Relaxed structures: P-6m2 MoP(10-11) on Fm-3m CdO(100)

4 cells of MoP(10-11) on 5 of CdO(100), with [1-210] along [011]; the film is strained by +3.0% and −1.8% in the plane and −0.1% along its normal. The learned potential PET-MAD placed the film on the substrate, for up to three pairs of terminations. DFT then relaxed up to 6 Å on each side of the interface, with the rest of the substrate held and the rest of the film rigid, and the same atoms of each slab alone.

The interface (50 Cd, 24 Mo, 50 O and 24 P atoms), relaxed in r2SCAN+rVV10:
148
Lattice="3.3274 0 0 0 16.6369 0 0 0 48" pbc="T T F"
O 0 -0.001 6.794
Cd 1.665 1.662 6.801
O 0 3.326 6.794
Cd 1.665 4.989 6.801
O 0 6.654 6.794
Cd 1.665 8.317 6.801
O 0 9.981 6.794
Cd 1.665 11.644 6.801
O 0 13.308 6.794
Cd 1.665 14.972 6.801
O 1.66 1.662 9.138
Cd 3.325 3.325 9.125
O 1.66 4.989 9.138
Cd 3.325 6.652 9.125
O 1.66 8.317 9.138
Cd 3.325 9.98 9.125
O 1.66 11.644 9.138
Cd 3.325 13.307 9.125
O 1.66 14.971 9.138
Cd 3.325 16.635 9.125
O 0 0 11.466
Cd 1.664 1.664 11.466
O 0 3.327 11.466
Cd 1.664 4.991 11.466
O 0 6.655 11.466
Cd 1.664 8.319 11.466
O 0 9.982 11.466
Cd 1.664 11.646 11.466
O 0 13.31 11.466
Cd 1.664 14.973 11.466
Cd 0 0 13.818
O 1.664 1.664 13.818
Cd 0 3.327 13.818
O 1.664 4.991 13.818
Cd 0 6.655 13.818
O 1.664 8.319 13.818
Cd 0 9.982 13.818
O 1.664 11.646 13.818
Cd 0 13.31 13.818
O 1.664 14.973 13.818
O 0 0 16.171
Cd 1.664 1.664 16.171
O 0 3.327 16.171
Cd 1.664 4.991 16.171
O 0 6.655 16.171
Cd 1.664 8.319 16.171
O 0 9.982 16.171
Cd 1.664 11.646 16.171
O 0 13.31 16.171
Cd 1.664 14.973 16.171
Cd 0 0 18.524
O 1.664 1.664 18.524
Cd 0 3.327 18.524
O 1.664 4.991 18.524
Cd 0 6.655 18.524
O 1.664 8.319 18.524
Cd 0 9.982 18.524
O 1.664 11.646 18.524
Cd 0 13.31 18.524
O 1.664 14.973 18.524
O 0 0 20.877
Cd 1.664 1.664 20.877
O 0 3.327 20.877
Cd 1.664 4.991 20.877
O 0 6.655 20.877
Cd 1.664 8.319 20.877
O 0 9.982 20.877
Cd 1.664 11.646 20.877
O 0 13.31 20.877
Cd 1.664 14.973 20.877
Cd 0 0 23.23
O 1.664 1.664 23.23
Cd 0 3.327 23.23
O 1.664 4.991 23.23
Cd 0 6.655 23.23
O 1.664 8.319 23.23
Cd 0 9.982 23.23
O 1.664 11.646 23.23
Cd 0 13.31 23.23
O 1.664 14.973 23.23
Cd 1.666 1.661 25.46
Cd 1.665 14.931 25.461
O 0.004 16.632 25.456
O 3.325 3.448 25.598
Cd 1.659 5.002 25.607
Cd 1.656 8.297 25.628
Cd 1.659 11.655 25.585
O 3.325 13.178 25.636
O 3.319 9.927 25.797
O 3.32 6.683 25.952
O 1.673 15.042 27.639
O 1.668 1.56 27.673
Cd 0.011 16.619 27.713
Cd 3.322 3.069 27.898
Cd 3.304 10.254 28.036
Cd 3.319 13.561 28.064
Cd 3.312 6.428 28.225
O 1.644 4.697 28.291
O 1.638 11.882 28.35
O 1.622 8.732 28.911
Mo 1.621 4.18 30.371
Mo 3.28 8.351 30.352
Mo 1.616 12.546 30.418
Mo 3.253 0.059 30.607
P 3.282 2.478 30.7
P 1.617 6.566 30.711
P 1.592 14.94 30.651
P 3.282 10.805 30.779
Mo 1.611 1.843 32.49
Mo 3.279 5.987 32.467
Mo 1.615 10.158 32.487
Mo 3.268 14.29 32.488
P 1.614 4.219 32.842
P 3.278 8.391 32.8
P 1.608 12.561 32.849
P 3.275 0.064 32.906
Mo 3.275 3.645 34.571
Mo 1.613 7.786 34.553
Mo 3.274 11.935 34.569
Mo 1.611 16.106 34.593
P 1.611 1.877 34.929
P 3.276 6.041 34.914
P 1.611 10.178 34.931
P 3.274 14.329 34.923
Mo 3.275 1.278 36.653
Mo 1.611 5.438 36.653
Mo 3.275 9.597 36.653
Mo 1.611 13.756 36.653
P 3.275 3.67 37.02
P 1.611 7.829 37.02
P 3.275 11.989 37.02
P 1.611 16.148 37.02
Mo 1.612 3.072 38.734
Mo 3.276 7.231 38.734
Mo 1.612 11.39 38.734
Mo 3.276 15.55 38.734
P 3.275 1.289 39.113
P 1.612 5.449 39.113
P 3.275 9.608 39.113
P 1.612 13.767 39.113
Mo 1.612 0.671 40.726
Mo 3.276 4.83 40.726
Mo 1.612 8.99 40.726
Mo 3.276 13.149 40.726
P 1.611 3.079 41.238
P 3.274 7.238 41.238
P 1.611 11.397 41.238
P 3.274 15.557 41.238

The strained slab of P-6m2 MoP(10-11) alone (24 Mo and 24 P atoms), relaxed in r2SCAN+rVV10:
48
Lattice="3.3274 0 0 0 16.6369 0 0 0 24" pbc="T T F"
Mo 3.27 0.036 6.634
Mo 1.606 4.195 6.634
Mo 3.27 8.354 6.634
Mo 1.606 12.514 6.634
P 3.27 2.47 6.707
P 1.606 6.629 6.707
P 3.27 10.789 6.707
P 1.606 14.948 6.707
Mo 1.607 1.787 8.59
Mo 3.27 5.946 8.59
Mo 1.607 10.105 8.59
Mo 3.27 14.264 8.59
P 3.27 0.031 8.954
P 1.607 4.19 8.954
P 3.27 8.349 8.955
P 1.607 12.508 8.955
Mo 3.27 3.581 10.676
Mo 1.607 7.741 10.676
Mo 3.27 11.9 10.676
Mo 1.607 16.059 10.676
P 1.607 1.817 11.021
P 3.27 5.976 11.021
P 1.607 10.135 11.021
P 3.27 14.295 11.021
Mo 3.27 1.227 12.756
Mo 1.607 5.386 12.756
Mo 3.27 9.545 12.756
Mo 1.607 13.705 12.756
P 3.27 3.619 13.122
P 1.607 7.778 13.122
P 3.27 11.937 13.122
P 1.607 16.096 13.122
Mo 1.608 3.02 14.837
Mo 3.271 7.18 14.837
Mo 1.608 11.339 14.837
Mo 3.271 15.498 14.837
P 3.271 1.238 15.216
P 1.607 5.397 15.216
P 3.271 9.556 15.216
P 1.607 13.716 15.216
Mo 1.607 0.62 16.828
Mo 3.271 4.779 16.828
Mo 1.607 8.938 16.828
Mo 3.271 13.097 16.828
P 1.606 3.028 17.34
P 3.27 7.187 17.34
P 1.606 11.346 17.34
P 3.27 15.505 17.34
